Relaxed structures from a DFT study of the reaction H2(g) + Cl* → H* + HCl(g) (exchange with a surface group; the two bonds swap partners) at a surface Si atom on Cl-covered Si(001)-2×1, with one Ge atom just under the site

They can include metastable forms and reference structures, such as a clean host or a free molecule. Learned potentials proposed many of the starting structures, and made any amorphous part.

A slab (Cl16GeH32Si111), relaxed in r2SCAN+rVV10 with the first 64 atoms held:
160
Lattice="15.3748 0 0 0 15.3748 0 0 0 30" pbc="T T F"
H 1.922 0.789 6
H 5.766 0.789 6
H 9.609 0.789 6
H 13.453 0.789 6
H 1.922 3.055 6
H 5.766 3.055 6
H 9.609 3.055 6
H 13.453 3.055 6
H 1.922 4.633 6
H 5.766 4.633 6
H 9.609 4.633 6
H 13.453 4.633 6
H 1.922 6.899 6
H 5.766 6.899 6
H 9.609 6.899 6
H 13.453 6.899 6
H 1.922 8.476 6
H 5.766 8.476 6
H 9.609 8.476 6
H 13.453 8.476 6
H 1.922 10.742 6
H 5.766 10.742 6
H 9.609 10.742 6
H 13.453 10.742 6
H 1.922 12.32 6
H 5.766 12.32 6
H 9.609 12.32 6
H 13.453 12.32 6
H 1.922 14.586 6
H 5.766 14.586 6
H 9.609 14.586 6
H 13.453 14.586 6
Si 1.922 1.922 6.968
Si 5.766 1.922 6.968
Si 9.609 1.922 6.968
Si 13.453 1.922 6.968
Si 1.922 5.766 6.968
Si 5.766 5.766 6.968
Si 9.609 5.766 6.968
Si 13.453 5.766 6.968
Si 1.922 9.609 6.968
Si 5.766 9.609 6.968
Si 9.609 9.609 6.968
Si 13.453 9.609 6.968
Si 1.922 13.453 6.968
Si 5.766 13.453 6.968
Si 9.609 13.453 6.968
Si 13.453 13.453 6.968
Si 0 1.922 8.327
Si 3.844 1.922 8.327
Si 7.687 1.922 8.327
Si 11.531 1.922 8.327
Si 0 5.766 8.327
Si 3.844 5.766 8.327
Si 7.687 5.766 8.327
Si 11.531 5.766 8.327
Si 0 9.609 8.327
Si 3.844 9.609 8.327
Si 7.687 9.609 8.327
Si 11.531 9.609 8.327
Si 0 13.453 8.327
Si 3.844 13.453 8.327
Si 7.687 13.453 8.327
Si 11.531 13.453 8.327
Si 3.875 0 9.685
Si 7.658 0 9.685
Si 11.562 0 9.684
Si 15.345 0 9.684
Si 3.872 3.843 9.683
Si 7.657 3.844 9.685
Si 11.561 3.843 9.684
Si 15.343 3.844 9.684
Si 3.872 7.688 9.683
Si 7.657 7.687 9.685
Si 11.562 7.688 9.684
Si 15.343 7.688 9.684
Si 3.875 11.531 9.685
Si 7.658 11.531 9.685
Si 11.562 11.531 9.684
Si 15.345 11.531 9.684
Si 1.923 0 10.964
Si 9.61 0.002 10.965
Si 1.92 3.844 10.963
Si 9.61 3.843 10.965
Si 1.92 7.688 10.963
Si 9.61 7.688 10.965
Si 1.922 11.532 10.964
Si 9.61 11.529 10.965
Si 5.767 0.001 11.12
Si 13.454 0 11.118
Si 5.763 3.841 11.116
Si 13.452 3.844 11.12
Si 5.762 7.69 11.117
Si 13.452 7.687 11.12
Si 5.767 11.53 11.12
Si 13.454 11.532 11.118
Si 1.922 1.922 12.286
Si 9.611 1.923 12.291
Si 1.913 5.766 12.285
Si 9.621 5.766 12.283
Si 1.922 9.609 12.286
Si 9.61 9.608 12.29
Si 1.923 13.453 12.287
Si 9.611 13.453 12.285
Si 5.767 1.923 12.519
Si 13.455 1.92 12.515
Si 5.739 5.766 12.502
Si 13.451 5.765 12.519
Si 5.767 9.608 12.519
Si 13.455 9.61 12.515
Si 5.766 13.453 12.516
Si 13.455 13.453 12.515
Si 0.093 1.921 13.768
Si 3.75 1.921 13.767
Si 7.782 1.914 13.773
Si 11.443 1.92 13.768
Si 0.089 5.765 13.771
Si 3.739 5.765 13.764
Ge 7.763 5.766 13.798
Si 11.438 5.766 13.77
Si 0.093 9.609 13.768
Si 3.751 9.61 13.767
Si 7.782 9.616 13.773
Si 11.442 9.611 13.768
Si 0.094 13.453 13.767
Si 3.752 13.453 13.768
Si 7.782 13.453 13.765
Si 11.44 13.453 13.766
Si 0.713 -0.001 14.981
Si 3.132 0 14.982
Si 0.711 3.843 14.982
Si 3.13 3.843 14.98
Si 8.415 3.811 15.011
Si 10.831 3.839 14.987
Si 0.712 7.688 14.982
Si 3.13 7.688 14.98
Si 8.415 7.719 15.011
Si 10.831 7.692 14.987
Si 0.712 11.531 14.981
Si 3.132 11.531 14.982
Si 8.402 11.538 14.981
Si 10.821 11.533 14.981
Si 8.402 15.368 14.981
Si 10.821 15.373 14.981
Cl 0.009 -0.001 16.916
Cl 3.836 0.003 16.916
Cl 11.524 -0.001 16.916
Cl 0.012 3.841 16.919
Cl 3.842 3.847 16.912
Cl 11.552 3.844 16.915
Cl 0.013 7.689 16.919
Cl 3.842 7.685 16.911
Cl 11.553 7.688 16.915
Cl 0.008 11.531 16.916
Cl 3.834 11.531 16.917
Cl 7.698 11.539 16.915
Cl 11.524 11.533 16.916
Cl 7.698 15.365 16.916
Cl 7.729 3.808 16.95
Cl 7.729 7.722 16.951

A slab (Cl16GeH34Si111), relaxed in r2SCAN+rVV10 with the first 64 atoms held:
162
Lattice="15.3748 0 0 0 15.3748 0 0 0 30" pbc="T T F"
H 1.922 0.789 6
H 5.766 0.789 6
H 9.609 0.789 6
H 13.453 0.789 6
H 1.922 3.055 6
H 5.766 3.055 6
H 9.609 3.055 6
H 13.453 3.055 6
H 1.922 4.633 6
H 5.766 4.633 6
H 9.609 4.633 6
H 13.453 4.633 6
H 1.922 6.899 6
H 5.766 6.899 6
H 9.609 6.899 6
H 13.453 6.899 6
H 1.922 8.476 6
H 5.766 8.476 6
H 9.609 8.476 6
H 13.453 8.476 6
H 1.922 10.742 6
H 5.766 10.742 6
H 9.609 10.742 6
H 13.453 10.742 6
H 1.922 12.32 6
H 5.766 12.32 6
H 9.609 12.32 6
H 13.453 12.32 6
H 1.922 14.586 6
H 5.766 14.586 6
H 9.609 14.586 6
H 13.453 14.586 6
Si 1.922 1.922 6.968
Si 5.766 1.922 6.968
Si 9.609 1.922 6.968
Si 13.453 1.922 6.968
Si 1.922 5.766 6.968
Si 5.766 5.766 6.968
Si 9.609 5.766 6.968
Si 13.453 5.766 6.968
Si 1.922 9.609 6.968
Si 5.766 9.609 6.968
Si 9.609 9.609 6.968
Si 13.453 9.609 6.968
Si 1.922 13.453 6.968
Si 5.766 13.453 6.968
Si 9.609 13.453 6.968
Si 13.453 13.453 6.968
Si 0 1.922 8.327
Si 3.844 1.922 8.327
Si 7.687 1.922 8.327
Si 11.531 1.922 8.327
Si 0 5.766 8.327
Si 3.844 5.766 8.327
Si 7.687 5.766 8.327
Si 11.531 5.766 8.327
Si 0 9.609 8.327
Si 3.844 9.609 8.327
Si 7.687 9.609 8.327
Si 11.531 9.609 8.327
Si 0 13.453 8.327
Si 3.844 13.453 8.327
Si 7.687 13.453 8.327
Si 11.531 13.453 8.327
Si 3.876 0.001 9.685
Si 7.658 0 9.686
Si 11.562 0.001 9.684
Si 15.345 0 9.684
Si 3.873 3.843 9.682
Si 7.658 3.844 9.686
Si 11.561 3.843 9.684
Si 15.343 3.844 9.684
Si 3.872 7.688 9.684
Si 7.656 7.687 9.686
Si 11.562 7.688 9.684
Si 15.342 7.688 9.685
Si 3.877 11.53 9.685
Si 7.659 11.531 9.686
Si 11.562 11.531 9.684
Si 15.346 11.532 9.684
Si 1.923 0 10.965
Si 9.611 0.002 10.966
Si 1.921 3.845 10.965
Si 9.611 3.843 10.966
Si 1.92 7.688 10.963
Si 9.61 7.687 10.965
Si 1.923 11.532 10.965
Si 9.611 11.529 10.966
Si 5.767 0.001 11.121
Si 13.455 0 11.117
Si 5.764 3.841 11.116
Si 13.452 3.845 11.121
Si 5.762 7.689 11.118
Si 13.452 7.687 11.121
Si 5.768 11.53 11.121
Si 13.454 11.533 11.118
Si 1.923 1.923 12.285
Si 9.611 1.923 12.292
Si 1.913 5.767 12.286
Si 9.621 5.766 12.282
Si 1.922 9.609 12.287
Si 9.61 9.608 12.29
Si 1.924 13.453 12.287
Si 9.612 13.453 12.286
Si 5.767 1.923 12.52
Si 13.456 1.921 12.514
Si 5.739 5.764 12.503
Si 13.451 5.765 12.52
Si 5.767 9.609 12.521
Si 13.455 9.612 12.514
Si 5.767 13.453 12.516
Si 13.455 13.454 12.515
Si 0.094 1.921 13.767
Si 3.75 1.923 13.768
Si 7.782 1.913 13.774
Si 11.443 1.92 13.769
Si 0.089 5.767 13.772
Si 3.739 5.767 13.765
Ge 7.763 5.766 13.799
Si 11.439 5.767 13.771
Si 0.092 9.61 13.768
Si 3.751 9.609 13.769
Si 7.782 9.617 13.774
Si 11.441 9.612 13.768
Si 0.095 13.453 13.767
Si 3.752 13.453 13.769
Si 7.783 13.452 13.766
Si 11.441 13.453 13.766
Si 0.713 0 14.982
Si 3.133 0.001 14.982
Si 10.823 -0.001 14.983
Si 0.711 3.843 14.983
Si 3.13 3.844 14.982
Si 8.415 3.811 15.01
Si 10.832 3.839 14.988
Si 0.711 7.689 14.984
Si 3.131 7.689 14.984
Si 8.415 7.72 15.012
Si 10.831 7.694 14.989
Si 0.713 11.532 14.981
Si 3.133 11.532 14.983
Si 8.403 11.537 14.984
Si 10.823 11.533 14.983
Si 8.403 15.367 14.983
Cl 3.834 0.003 16.917
Cl 11.525 0.002 16.917
Cl 0.01 3.842 16.919
Cl 3.843 3.849 16.913
Cl 7.729 3.807 16.949
Cl 11.551 3.846 16.917
Cl 0.018 7.69 16.922
Cl 3.836 7.685 16.918
Cl 11.554 7.688 16.916
Cl 0.007 11.535 16.915
Cl 3.837 11.533 16.918
Cl 7.7 11.539 16.919
Cl 11.524 11.531 16.918
Cl 0.012 15.373 16.918
Cl 7.7 15.364 16.918
Cl 7.727 7.723 16.951
H 13.724 1.715 22.333
H 13.068 2.06 22.365

A slab (Cl16GeH34Si111), relaxed in r2SCAN+rVV10 with the first 64 atoms held:
162
Lattice="15.3748 0 0 0 15.3748 0 0 0 30" pbc="T T F"
H 1.922 0.789 6
H 5.766 0.789 6
H 9.609 0.789 6
H 13.453 0.789 6
H 1.922 3.055 6
H 5.766 3.055 6
H 9.609 3.055 6
H 13.453 3.055 6
H 1.922 4.633 6
H 5.766 4.633 6
H 9.609 4.633 6
H 13.453 4.633 6
H 1.922 6.899 6
H 5.766 6.899 6
H 9.609 6.899 6
H 13.453 6.899 6
H 1.922 8.476 6
H 5.766 8.476 6
H 9.609 8.476 6
H 13.453 8.476 6
H 1.922 10.742 6
H 5.766 10.742 6
H 9.609 10.742 6
H 13.453 10.742 6
H 1.922 12.32 6
H 5.766 12.32 6
H 9.609 12.32 6
H 13.453 12.32 6
H 1.922 14.586 6
H 5.766 14.586 6
H 9.609 14.586 6
H 13.453 14.586 6
Si 1.922 1.922 6.968
Si 5.766 1.922 6.968
Si 9.609 1.922 6.968
Si 13.453 1.922 6.968
Si 1.922 5.766 6.968
Si 5.766 5.766 6.968
Si 9.609 5.766 6.968
Si 13.453 5.766 6.968
Si 1.922 9.609 6.968
Si 5.766 9.609 6.968
Si 9.609 9.609 6.968
Si 13.453 9.609 6.968
Si 1.922 13.453 6.968
Si 5.766 13.453 6.968
Si 9.609 13.453 6.968
Si 13.453 13.453 6.968
Si 0 1.922 8.327
Si 3.844 1.922 8.327
Si 7.687 1.922 8.327
Si 11.531 1.922 8.327
Si 0 5.766 8.327
Si 3.844 5.766 8.327
Si 7.687 5.766 8.327
Si 11.531 5.766 8.327
Si 0 9.609 8.327
Si 3.844 9.609 8.327
Si 7.687 9.609 8.327
Si 11.531 9.609 8.327
Si 0 13.453 8.327
Si 3.844 13.453 8.327
Si 7.687 13.453 8.327
Si 11.531 13.453 8.327
Si 3.875 0 9.685
Si 7.658 0 9.684
Si 11.562 0 9.684
Si 15.345 0 9.683
Si 3.872 3.842 9.683
Si 7.657 3.844 9.685
Si 11.562 3.843 9.684
Si 15.342 3.843 9.684
Si 3.872 7.688 9.683
Si 7.657 7.687 9.685
Si 11.562 7.688 9.684
Si 15.343 7.688 9.684
Si 3.875 11.531 9.685
Si 7.658 11.531 9.684
Si 11.562 11.531 9.684
Si 15.345 11.531 9.683
Si 1.923 0 10.964
Si 9.61 0.002 10.965
Si 1.92 3.843 10.963
Si 9.61 3.843 10.965
Si 1.92 7.688 10.963
Si 9.61 7.688 10.965
Si 1.923 11.531 10.964
Si 9.61 11.529 10.965
Si 5.767 0.001 11.12
Si 13.454 0 11.118
Si 5.762 3.841 11.117
Si 13.452 3.844 11.12
Si 5.763 7.69 11.117
Si 13.452 7.687 11.12
Si 5.767 11.53 11.12
Si 13.454 11.531 11.118
Si 1.922 1.922 12.287
Si 9.61 1.923 12.29
Si 1.913 5.765 12.284
Si 9.621 5.765 12.282
Si 1.922 9.609 12.286
Si 9.611 9.608 12.29
Si 1.923 13.453 12.286
Si 9.611 13.453 12.285
Si 5.767 1.923 12.519
Si 13.455 1.92 12.515
Si 5.739 5.765 12.502
Si 13.452 5.766 12.52
Si 5.767 9.608 12.519
Si 13.455 9.61 12.515
Si 5.766 13.453 12.516
Si 13.455 13.453 12.515
Si 0.093 1.921 13.768
Si 3.751 1.922 13.768
Si 7.782 1.914 13.773
Si 11.443 1.92 13.768
Si 0.09 5.765 13.77
Si 3.739 5.765 13.763
Ge 7.763 5.765 13.798
Si 11.438 5.766 13.77
Si 0.093 9.609 13.768
Si 3.751 9.61 13.767
Si 7.782 9.617 13.773
Si 11.443 9.612 13.768
Si 0.094 13.453 13.767
Si 3.752 13.453 13.768
Si 7.782 13.453 13.765
Si 11.44 13.453 13.766
Si 0.713 -0.001 14.981
Si 3.132 0 14.981
Si 0.711 3.843 14.983
Si 3.13 3.843 14.98
Si 8.415 3.811 15.011
Si 10.832 3.839 14.987
Si 0.712 7.688 14.982
Si 3.13 7.688 14.979
Si 8.415 7.719 15.011
Si 10.831 7.693 14.987
Si 0.713 11.531 14.981
Si 3.132 11.531 14.981
Si 8.403 11.538 14.981
Si 10.822 11.533 14.981
Si 8.402 15.368 14.981
Si 10.821 15.373 14.981
Cl 3.835 0.001 16.916
Cl 11.524 -0.001 16.916
Cl 0.014 3.842 16.919
Cl 3.842 3.848 16.911
Cl 11.554 3.844 16.914
Cl 0.013 7.688 16.919
Cl 3.844 7.684 16.91
Cl 7.727 7.72 16.95
Cl 11.552 7.688 16.915
Cl 0.01 11.531 16.916
Cl 3.836 11.53 16.916
Cl 7.697 11.541 16.915
Cl 11.525 11.535 16.915
Cl 0.009 15.373 16.915
Cl 7.698 15.365 16.915
Cl 7.73 3.808 16.95
H 9.304 9.637 19.237
H 9.995 9.637 19.509

A slab (Cl16GeH34Si111), relaxed in r2SCAN+rVV10 with the first 64 atoms held:
162
Lattice="15.3748 0 0 0 15.3748 0 0 0 30" pbc="T T F"
H 1.922 0.789 6
H 5.766 0.789 6
H 9.609 0.789 6
H 13.453 0.789 6
H 1.922 3.055 6
H 5.766 3.055 6
H 9.609 3.055 6
H 13.453 3.055 6
H 1.922 4.633 6
H 5.766 4.633 6
H 9.609 4.633 6
H 13.453 4.633 6
H 1.922 6.899 6
H 5.766 6.899 6
H 9.609 6.899 6
H 13.453 6.899 6
H 1.922 8.476 6
H 5.766 8.476 6
H 9.609 8.476 6
H 13.453 8.476 6
H 1.922 10.742 6
H 5.766 10.742 6
H 9.609 10.742 6
H 13.453 10.742 6
H 1.922 12.32 6
H 5.766 12.32 6
H 9.609 12.32 6
H 13.453 12.32 6
H 1.922 14.586 6
H 5.766 14.586 6
H 9.609 14.586 6
H 13.453 14.586 6
Si 1.922 1.922 6.968
Si 5.766 1.922 6.968
Si 9.609 1.922 6.968
Si 13.453 1.922 6.968
Si 1.922 5.766 6.968
Si 5.766 5.766 6.968
Si 9.609 5.766 6.968
Si 13.453 5.766 6.968
Si 1.922 9.609 6.968
Si 5.766 9.609 6.968
Si 9.609 9.609 6.968
Si 13.453 9.609 6.968
Si 1.922 13.453 6.968
Si 5.766 13.453 6.968
Si 9.609 13.453 6.968
Si 13.453 13.453 6.968
Si 0 1.922 8.327
Si 3.844 1.922 8.327
Si 7.687 1.922 8.327
Si 11.531 1.922 8.327
Si 0 5.766 8.327
Si 3.844 5.766 8.327
Si 7.687 5.766 8.327
Si 11.531 5.766 8.327
Si 0 9.609 8.327
Si 3.844 9.609 8.327
Si 7.687 9.609 8.327
Si 11.531 9.609 8.327
Si 0 13.453 8.327
Si 3.844 13.453 8.327
Si 7.687 13.453 8.327
Si 11.531 13.453 8.327
Si 3.876 0 9.685
Si 7.657 0 9.685
Si 11.561 0 9.684
Si 15.346 0 9.683
Si 3.875 3.844 9.685
Si 7.654 3.845 9.688
Si 11.558 3.841 9.68
Si 15.346 3.842 9.681
Si 3.874 7.688 9.686
Si 7.655 7.687 9.689
Si 11.56 7.688 9.682
Si 15.344 7.688 9.682
Si 3.878 11.53 9.687
Si 7.655 11.53 9.687
Si 11.559 11.532 9.68
Si 15.348 11.533 9.68
Si 1.923 0 10.965
Si 9.61 0.001 10.965
Si 1.922 3.843 10.963
Si 9.609 3.842 10.964
Si 1.92 7.688 10.964
Si 9.611 7.688 10.965
Si 1.924 11.532 10.964
Si 9.609 11.53 10.964
Si 5.767 0.001 11.123
Si 13.454 -0.001 11.115
Si 5.762 3.849 11.129
Si 13.452 3.835 11.106
Si 5.762 7.69 11.128
Si 13.452 7.687 11.113
Si 5.766 11.522 11.132
Si 13.454 11.541 11.103
Si 1.922 1.922 12.287
Si 9.611 1.923 12.29
Si 1.912 5.765 12.285
Si 9.625 5.764 12.281
Si 1.919 9.611 12.287
Si 9.613 9.609 12.29
Si 1.923 13.453 12.287
Si 9.611 13.452 12.285
Si 5.767 1.924 12.523
Si 13.455 1.919 12.511
Si 5.739 5.773 12.528
Si 13.452 5.752 12.495
Si 5.766 9.601 12.545
Si 13.454 9.624 12.49
Si 5.766 13.451 12.52
Si 13.455 13.454 12.511
Si 0.076 9.622 13.749
Si 11.458 9.623 13.75
Si 0.092 1.921 13.766
Si 3.749 1.923 13.77
Si 7.784 1.915 13.775
Si 11.445 1.918 13.766
Si 0.074 5.753 13.752
Si 3.721 5.778 13.785
Ge 7.784 5.775 13.814
Si 11.454 5.754 13.752
Si 3.731 9.598 13.788
Si 7.801 9.606 13.79
Si 0.092 13.454 13.765
Si 3.75 13.452 13.771
Si 7.784 13.451 13.767
Si 11.442 13.453 13.764
H 5.772 7.688 14.929
Si 0.71 0 14.98
Si 3.129 0 14.982
Si 0.704 3.843 14.982
Si 3.122 3.843 14.983
Si 8.425 3.81 15.013
Si 10.84 3.838 14.985
Si 0.634 7.689 14.956
Si 3.033 7.689 15.002
Si 8.507 7.719 15.027
Si 10.903 7.692 14.962
Si 0.704 11.532 14.98
Si 3.123 11.532 14.985
Si 8.411 11.537 14.984
Si 10.83 11.533 14.98
Si 8.405 15.367 14.982
Si 10.824 15.373 14.98
H 5.761 7.747 15.673
Cl 0.005 -0.001 16.914
Cl 3.831 0.002 16.918
Cl 11.528 -0.002 16.914
Cl 0.004 3.847 16.917
Cl 3.838 3.847 16.914
Cl 11.565 3.848 16.912
Cl 11.655 7.687 16.876
Cl 15.27 7.689 16.875
Cl 3.828 11.533 16.92
Cl 7.703 11.54 16.918
Cl 11.535 11.527 16.913
Cl 15.373 11.526 16.913
Cl 7.702 15.365 16.917
Cl 7.735 3.808 16.952
Cl 3.532 7.685 17.006
Cl 8.007 7.722 17.029

A slab (Cl15GeH33Si111), relaxed in r2SCAN+rVV10 with the first 64 atoms held:
160
Lattice="15.3748 0 0 0 15.3748 0 0 0 30" pbc="T T F"
H 1.922 0.789 6
H 5.766 0.789 6
H 9.609 0.789 6
H 13.453 0.789 6
H 1.922 3.055 6
H 5.766 3.055 6
H 9.609 3.055 6
H 13.453 3.055 6
H 1.922 4.633 6
H 5.766 4.633 6
H 9.609 4.633 6
H 13.453 4.633 6
H 1.922 6.899 6
H 5.766 6.899 6
H 9.609 6.899 6
H 13.453 6.899 6
H 1.922 8.476 6
H 5.766 8.476 6
H 9.609 8.476 6
H 13.453 8.476 6
H 1.922 10.742 6
H 5.766 10.742 6
H 9.609 10.742 6
H 13.453 10.742 6
H 1.922 12.32 6
H 5.766 12.32 6
H 9.609 12.32 6
H 13.453 12.32 6
H 1.922 14.586 6
H 5.766 14.586 6
H 9.609 14.586 6
H 13.453 14.586 6
Si 1.922 1.922 6.968
Si 5.766 1.922 6.968
Si 9.609 1.922 6.968
Si 13.453 1.922 6.968
Si 1.922 5.766 6.968
Si 5.766 5.766 6.968
Si 9.609 5.766 6.968
Si 13.453 5.766 6.968
Si 1.922 9.609 6.968
Si 5.766 9.609 6.968
Si 9.609 9.609 6.968
Si 13.453 9.609 6.968
Si 1.922 13.453 6.968
Si 5.766 13.453 6.968
Si 9.609 13.453 6.968
Si 13.453 13.453 6.968
Si 0 1.922 8.327
Si 3.844 1.922 8.327
Si 7.687 1.922 8.327
Si 11.531 1.922 8.327
Si 0 5.766 8.327
Si 3.844 5.766 8.327
Si 7.687 5.766 8.327
Si 11.531 5.766 8.327
Si 0 9.609 8.327
Si 3.844 9.609 8.327
Si 7.687 9.609 8.327
Si 11.531 9.609 8.327
Si 0 13.453 8.327
Si 3.844 13.453 8.327
Si 7.687 13.453 8.327
Si 11.531 13.453 8.327
Si 3.875 0 9.685
Si 7.657 0 9.685
Si 11.56 0 9.685
Si 15.344 0 9.683
Si 3.873 3.843 9.684
Si 7.658 3.843 9.684
Si 11.562 3.843 9.684
Si 15.342 3.844 9.684
Si 3.872 7.688 9.682
Si 7.658 7.687 9.684
Si 11.562 7.688 9.683
Si 15.342 7.688 9.684
Si 3.876 11.53 9.685
Si 7.659 11.531 9.684
Si 11.563 11.531 9.684
Si 15.344 11.531 9.684
Si 1.922 0 10.964
Si 9.608 0.001 10.968
Si 1.919 3.843 10.963
Si 9.61 3.842 10.965
Si 1.92 7.688 10.962
Si 9.612 7.687 10.963
Si 1.922 11.532 10.964
Si 9.611 11.531 10.963
Si 5.767 0.001 11.121
Si 13.453 0 11.118
Si 5.765 3.841 11.117
Si 13.451 3.846 11.123
Si 5.763 7.69 11.115
Si 13.452 7.687 11.12
Si 5.769 11.53 11.12
Si 13.454 11.53 11.12
Si 1.921 1.922 12.286
Si 9.608 1.923 12.293
Si 1.911 5.766 12.284
Si 9.619 5.764 12.279
Si 1.921 9.609 12.285
Si 9.61 9.61 12.284
Si 1.922 13.453 12.287
Si 9.608 13.451 12.288
Si 5.767 1.923 12.52
Si 13.454 1.921 12.515
Si 5.744 5.766 12.502
Si 13.449 5.769 12.523
Si 5.773 9.608 12.518
Si 13.453 9.608 12.518
Si 5.767 13.453 12.517
Si 13.454 13.453 12.515
Si 0.093 1.921 13.768
Si 3.75 1.921 13.766
Si 7.779 1.915 13.779
Si 11.442 1.92 13.769
Si 0.09 5.768 13.774
Si 3.741 5.764 13.758
Ge 7.769 5.776 13.799
Si 11.431 5.77 13.771
Si 0.094 9.607 13.77
Si 3.754 9.612 13.761
Si 7.79 9.604 13.77
Si 11.436 9.608 13.767
Si 0.093 13.453 13.767
Si 3.751 13.453 13.767
Si 7.779 13.451 13.772
Si 11.44 13.453 13.766
Si 0.713 0 14.981
Si 3.132 0 14.981
Si 0.711 3.843 14.982
Si 3.13 3.844 14.977
Si 8.414 3.819 15.008
Si 10.83 3.84 14.985
Si 0.721 7.688 14.987
Si 3.141 7.688 14.971
Si 8.405 7.721 15.036
Si 10.814 7.693 14.992
Si 0.713 11.531 14.981
Si 3.132 11.531 14.979
Si 8.402 11.527 14.975
Si 10.82 11.532 14.978
Si 8.403 15.367 14.984
Si 10.822 15.373 14.982
H 7.896 7.727 16.434
Cl 0.009 -0.001 16.916
Cl 3.837 0.002 16.915
Cl 0.014 3.84 16.919
Cl 3.841 3.848 16.91
Cl 11.551 3.845 16.914
Cl 0.036 7.689 16.929
Cl 3.891 7.685 16.892
Cl 11.583 7.689 16.907
Cl 0.011 11.532 16.916
Cl 3.834 11.53 16.915
Cl 7.701 11.479 16.914
Cl 11.523 11.532 16.914
Cl 7.702 15.362 16.921
Cl 11.526 15.373 16.916
Cl 7.732 3.85 16.951
